Relaxed structures: Fm-3m Rh(110) on I4/m Ti5Te4(110)

8 cells of Rh(110) on 3 of Ti5Te4(110), with [1-12] along [1-13]; the film is strained by +3.7% and −4.7% in the plane and +1.2% along its normal. The learned potential PET-MAD placed the film on the substrate, for up to three pairs of terminations. DFT then relaxed up to 6 Å on each side of the interface, with the rest of the substrate held and the rest of the film rigid, and the same atoms of each slab alone.

The interface (Rh72Te24Ti30), relaxed in r2SCAN+rVV10:
126
Lattice="5.6065 7.1785 0 -5.6065 7.1785 0 0 0 38.4" pbc="T T F"
Te -1.87 5.594 6.923
Te 1.868 5.594 6.923
Te -0.001 12.773 6.923
Ti -3.74 7.562 7.447
Ti -0.002 7.562 7.447
Ti 3.735 7.562 7.447
Te -0.001 2.398 7.705
Te -1.87 9.577 7.705
Te 1.868 9.577 7.705
Ti -3.737 4.888 8.896
Ti 0.001 4.888 8.896
Ti 3.738 4.888 8.896
Ti -1.87 7.144 9.41
Ti 1.868 7.144 9.41
Ti -0.001 14.322 9.41
Ti -3.737 9.398 9.78
Ti 0.001 9.398 9.78
Ti 3.738 9.398 9.78
Te -1.869 4.724 10.957
Te 1.868 4.724 10.957
Te -0.001 11.903 10.957
Ti -3.738 6.724 11.571
Ti 0 6.724 11.571
Ti 3.738 6.724 11.571
Te 0 1.59 11.773
Te -1.869 8.768 11.773
Te 1.869 8.768 11.773
Te -3.738 5.589 14.104
Te 0 5.589 14.104
Te 3.738 5.589 14.104
Ti 0 0.455 14.306
Ti -1.869 7.633 14.306
Ti 1.869 7.633 14.306
Te -1.86 2.443 14.846
Te 1.833 2.452 14.847
Te 0.041 9.622 14.918
Ti -1.84 4.964 16.125
Ti -0.031 12.185 16.124
Ti 1.805 4.981 16.157
Ti -0.012 7.15 16.483
Ti -3.768 7.188 16.505
Ti 3.74 7.167 16.494
Ti -1.928 9.476 16.828
Ti -0.027 2.356 16.894
Ti 2.014 9.425 16.938
Te -3.703 4.769 18.116
Te -0.061 4.836 18.224
Te 3.696 4.76 18.162
Te 0.019 8.882 18.632
Te -3.737 8.945 18.742
Te 3.906 8.673 18.827
Ti 1.759 6.751 19.172
Ti -1.986 6.786 19.396
Ti 0.022 13.575 19.432
Rh -3.564 5.036 20.711
Rh -0.01 5.84 20.701
Rh -1.4 11.411 20.75
Rh 0.718 3.208 20.779
Rh 3.513 6.872 20.794
Rh -4.143 7.714 20.884
Rh -0.815 8.592 20.933
Rh 2.699 9.56 20.856
Rh 2.114 5.028 22.143
Rh -2.085 6.717 22.12
Rh 0.004 13.098 22.129
Rh -0.731 1.501 22.197
Rh -1.418 4.085 22.165
Rh 1.345 7.72 22.168
Rh -2.822 9.618 22.21
Rh 0.648 10.4 22.184
Rh 0.678 3.256 23.491
Rh -3.529 5.019 23.463
Rh -0.013 5.903 23.452
Rh 3.492 6.83 23.475
Rh -4.215 7.726 23.492
Rh -0.766 8.583 23.506
Rh 2.75 9.502 23.493
Rh -1.406 11.363 23.477
Rh -0.722 1.443 24.865
Rh -1.437 4.137 24.859
Rh 2.081 5.041 24.862
Rh -2.127 6.815 24.886
Rh 1.376 7.716 24.869
Rh -2.825 9.535 24.871
Rh 0.667 10.411 24.866
Rh -0.01 13.118 24.879
Rh 0.675 3.238 26.207
Rh -3.529 5.032 26.207
Rh -0.025 5.93 26.207
Rh 3.479 6.827 26.207
Rh -4.23 7.724 26.207
Rh -0.726 8.621 26.207
Rh 2.778 9.519 26.207
Rh -1.427 11.313 26.207
Rh -0.726 1.443 27.509
Rh -1.427 4.135 27.509
Rh 2.077 5.032 27.509
Rh -2.128 6.827 27.509
Rh 1.376 7.724 27.509
Rh -2.829 9.519 27.509
Rh 0.675 10.416 27.509
Rh -0.026 13.108 27.509
Rh 0.676 3.238 28.892
Rh -3.528 5.033 28.892
Rh -0.024 5.93 28.892
Rh 3.48 6.828 28.892
Rh -4.229 7.725 28.892
Rh -0.725 8.622 28.892
Rh 2.779 9.52 28.892
Rh -1.426 11.314 28.892
Rh -0.724 1.441 30.261
Rh -1.425 4.133 30.261
Rh 2.079 5.03 30.261
Rh -2.126 6.825 30.261
Rh 1.378 7.723 30.261
Rh -2.827 9.517 30.261
Rh 0.677 10.414 30.261
Rh -0.024 13.106 30.261
Rh 0.677 3.235 31.49
Rh -3.527 5.03 31.49
Rh -0.023 5.927 31.49
Rh 3.481 6.824 31.49
Rh -4.228 7.722 31.49
Rh -0.724 8.619 31.49
Rh 2.78 9.516 31.49
Rh -1.425 11.311 31.49

The strained slab of Fm-3m Rh(110) alone (Rh72), relaxed in r2SCAN+rVV10:
72
Lattice="5.6065 7.1785 0 -5.6065 7.1785 0 0 0 24" pbc="T T F"
Rh 0.668 3.247 6.717
Rh -3.537 5.041 6.717
Rh -0.033 5.938 6.717
Rh 3.471 6.836 6.717
Rh -4.238 7.733 6.717
Rh -0.734 8.63 6.717
Rh 2.77 9.528 6.717
Rh -1.434 11.322 6.717
Rh -0.734 1.452 7.964
Rh -1.435 4.144 7.964
Rh 2.069 5.041 7.964
Rh -2.135 6.836 7.964
Rh 1.369 7.733 7.964
Rh -2.836 9.528 7.964
Rh 0.668 10.425 7.964
Rh -0.033 13.117 7.964
Rh 0.668 3.247 9.297
Rh -3.537 5.041 9.297
Rh -0.033 5.939 9.297
Rh 3.471 6.836 9.297
Rh -4.238 7.733 9.297
Rh -0.734 8.631 9.297
Rh 2.77 9.528 9.297
Rh -1.435 11.323 9.297
Rh -0.734 1.452 10.697
Rh -1.434 4.144 10.697
Rh 2.07 5.042 10.697
Rh -2.135 6.836 10.697
Rh 1.369 7.733 10.697
Rh -2.836 9.528 10.697
Rh 0.668 10.425 10.697
Rh -0.033 13.117 10.697
Rh 0.668 3.247 12.011
Rh -3.537 5.041 12.011
Rh -0.033 5.939 12.011
Rh 3.471 6.836 12.011
Rh -4.238 7.733 12.011
Rh -0.734 8.631 12.011
Rh 2.77 9.528 12.011
Rh -1.435 11.323 12.011
Rh -0.734 1.452 13.313
Rh -1.435 4.144 13.313
Rh 2.069 5.042 13.313
Rh -2.136 6.836 13.313
Rh 1.368 7.734 13.313
Rh -2.836 9.528 13.313
Rh 0.668 10.425 13.313
Rh -0.033 13.117 13.313
Rh 0.669 3.248 14.696
Rh -3.536 5.042 14.696
Rh -0.032 5.939 14.696
Rh 3.472 6.837 14.696
Rh -4.237 7.734 14.696
Rh -0.733 8.631 14.696
Rh 2.771 9.529 14.696
Rh -1.434 11.323 14.696
Rh -0.732 1.45 16.065
Rh -1.433 4.142 16.065
Rh 2.071 5.04 16.065
Rh -2.134 6.834 16.065
Rh 1.37 7.732 16.065
Rh -2.834 9.526 16.065
Rh 0.67 10.424 16.065
Rh -0.031 13.116 16.065
Rh 0.67 3.244 17.294
Rh -3.535 5.039 17.294
Rh -0.031 5.936 17.294
Rh 3.473 6.833 17.294
Rh -4.236 7.731 17.294
Rh -0.732 8.628 17.294
Rh 2.772 9.525 17.294
Rh -1.433 11.32 17.294
